Hexagonal ErHAt2 from first principles

This crystal was derived from YHAt2 (P63/mmc; itself a constructed crystal) by replacing Y by Lu, then replacing Lu by Er.

Structure relaxed by rVV10 in a DFT program.

Computing times, on virtual CPUs of a shared Intel Xeon server
Method | k-points | One run
rVV10 | 11×11×3 | 2.1 min on 12 CPUs
HSE06+D3(BJ) | 10×10×3 | 17 min on 16 CPUs
One run is the wall time to compute the 8-atom cell from scratch, at fixed geometry with those k-points, plus any analysis of its bands, orbitals and charges, which differs between methods.

Spin-orbit coupling splits the 6p bands of At by 2 eV or more, so the gaps, masses and densities of states of a method without it are rough. rVV10: Without U the 4f levels lie too near the Fermi level. The density of states is a broadened average over interpolated bands, and can be 20% or more from the value at the Fermi level itself. The spins were started parallel, and another order may lie lower. The geometry comes from the rVV10 functional, which tends to make lattice constants too large, by up to about 3%.

The crystal is hexagonal (P63/mmc). Its primitive cell in POSCAR format:
ErHAt2
1.0
4.0504 0 0
-2.0252 3.5078 0
0 0 16.0601
H Er At
2 2 4
Direct
0.3333 0.6667 0.25
0.6667 0.3333 0.75
0 0 0.25
0 0 0.75
0.3333 0.6667 0.6086
0.6667 0.3333 0.3914
0.6667 0.3333 0.1086
0.3333 0.6667 0.8914

Property | rVV10
Formation energy (eV/atom) | −1.077
Spin moment per atom (μB) | 0.73
Volume per atom (Å³) | 28.52
Density of states at E_F (states/eV per atom) | 1.15

It has no band gap in rVV10, and the states at the Fermi level are mainly Er f.